Relaxed structures: I4/mcm SrS2(112) on Pnma LaYO3(100)

1 cell of SrS2(112) on 1 of LaYO3(100), with [11-1] along [001]; the film is strained by +1.8% and −1.7% in the plane and −0.1% along its normal. The learned potential PET-MAD placed the film on the substrate, for up to three pairs of terminations. DFT then relaxed up to 6 Å on each side of the interface, with the rest of the substrate held and the rest of the film rigid, and the same atoms of each slab alone.

The interface (12 La, 36 O, 28 S, 14 Sr and 12 Y atoms), relaxed in r2SCAN+rVV10:
102
Lattice="5.8676 0 0 0 8.4871 0 0 0 50.4" pbc="T T F"
O 5.118 0.135 6.736
O 5.119 4.106 6.739
O 2.282 2.12 7.204
La 5.817 6.365 7.387
Y 3.102 0.098 7.597
Y 3.101 4.144 7.599
La 0.062 2.122 7.691
O 3.574 6.364 7.808
O 1.266 4.877 8.761
O 1.265 7.856 8.757
O 4.008 0.545 9.47
O 4.009 3.692 9.469
O 0.772 2.121 10.148
La 2.799 6.365 10.233
Y 0.029 0.01 10.552
Y 0.031 4.232 10.552
La 3.021 2.121 10.912
O 5.147 6.366 10.852
O 1.808 4.83 11.756
O 1.808 7.901 11.756
O 4.741 0.587 12.437
O 4.741 3.657 12.437
O 2.17 2.122 13.251
La 0.093 6.365 13.313
Y 2.934 0 13.615
Y 2.934 4.244 13.615
La 5.774 2.122 13.917
O 3.697 6.365 13.979
O 1.126 4.83 14.793
O 1.126 7.901 14.793
O 4.06 0.587 15.474
O 4.06 3.657 15.474
O 0.764 2.122 16.288
La 2.841 6.365 16.35
Y 0 0 16.652
Y 0 4.244 16.652
La 3.027 2.122 16.954
O 5.104 6.365 17.016
O 1.808 4.83 17.83
O 1.808 7.901 17.83
O 4.741 0.587 18.511
O 4.741 3.657 18.511
O 2.204 2.122 19.372
La 0.067 6.365 19.442
Y 2.936 0.001 19.668
Y 2.936 4.241 19.668
La 5.764 2.121 20.005
O 3.64 6.365 20.021
O 1.122 4.781 20.863
O 1.121 7.949 20.861
O 4.142 0.602 21.522
O 4.141 3.643 21.524
O 0.736 2.121 22.303
La 2.914 6.363 22.39
Y 0.057 4.314 22.736
O 5.173 6.364 22.673
Y 0.057 8.415 22.735
La 2.932 2.121 22.84
O 2.084 4.476 23.649
O 2.085 8.252 23.647
S 5.483 2.119 24.85
S 4.923 5.305 25.84
S 4.923 7.418 25.842
Sr 1.915 4.308 25.958
Sr 1.916 8.413 25.956
S 4.021 2.117 26.403
S 2.454 6.361 28.092
Sr 4.558 0.004 28.695
Sr 4.559 4.229 28.694
S 1.622 1.063 28.756
S 1.622 3.169 28.758
S 0.814 6.358 29.421
S 5.003 2.118 30.882
Sr 1.273 4.237 31.57
S 4.209 5.302 31.567
S 4.201 7.417 31.57
Sr 1.27 8.481 31.568
S 3.408 2.113 32.255
S 1.712 6.361 33.737
S 0.918 1.058 34.422
S 0.91 3.173 34.425
Sr 3.846 4.237 34.423
Sr 3.849 8.481 34.425
S 0.116 6.357 35.11
S 4.288 2.118 36.592
Sr 0.558 4.237 37.28
S 3.494 5.302 37.277
S 3.486 7.417 37.281
Sr 0.554 8.481 37.278
S 2.692 2.113 37.965
S 1.032 6.362 39.425
S 0.195 1.065 40.12
S 0.188 3.168 40.123
Sr 3.138 4.241 40.145
Sr 3.142 8.481 40.148
S 5.31 6.358 40.819
S 3.506 2.121 42.368
Sr 5.801 0.025 42.894
Sr 5.802 4.209 42.895
S 2.828 5.306 42.99
S 2.821 7.419 42.992
S 1.875 2.116 43.703

The strained slab of I4/mcm SrS2(112) alone (28 S and 14 Sr atoms), relaxed in r2SCAN+rVV10:
42
Lattice="5.8676 0 0 0 8.4871 0 0 0 32" pbc="T T F"
S 5.814 2.113 6.748
S 4.848 5.296 7.441
S 4.851 7.42 7.441
Sr 1.867 0.015 7.531
Sr 1.864 4.212 7.532
S 4.144 2.115 8.055
S 2.362 6.357 9.596
S 1.615 1.058 10.305
S 1.616 3.166 10.306
Sr 4.536 4.235 10.262
Sr 4.535 8.479 10.263
S 0.776 6.355 10.99
S 4.983 2.114 12.454
Sr 1.253 4.233 13.143
S 4.189 5.298 13.139
S 4.181 7.413 13.143
Sr 1.249 8.477 13.14
S 3.387 2.11 13.828
S 1.691 6.358 15.309
S 0.897 1.054 15.994
S 0.889 3.169 15.998
Sr 3.825 4.234 15.995
Sr 3.829 8.477 15.998
S 0.096 6.353 16.683
S 4.267 2.114 18.164
S 3.473 5.298 18.849
Sr 0.534 8.477 18.85
Sr 0.537 4.233 18.853
S 3.465 7.413 18.853
S 2.672 2.11 19.538
S 1.011 6.358 20.997
S 0.175 1.061 21.692
S 0.168 3.164 21.695
Sr 3.117 4.237 21.717
Sr 3.121 8.477 21.72
S 5.29 6.354 22.391
S 3.486 2.117 23.941
Sr 5.78 0.022 24.467
Sr 5.781 4.206 24.468
S 2.807 5.302 24.562
S 2.801 7.416 24.564
S 1.854 2.112 25.275
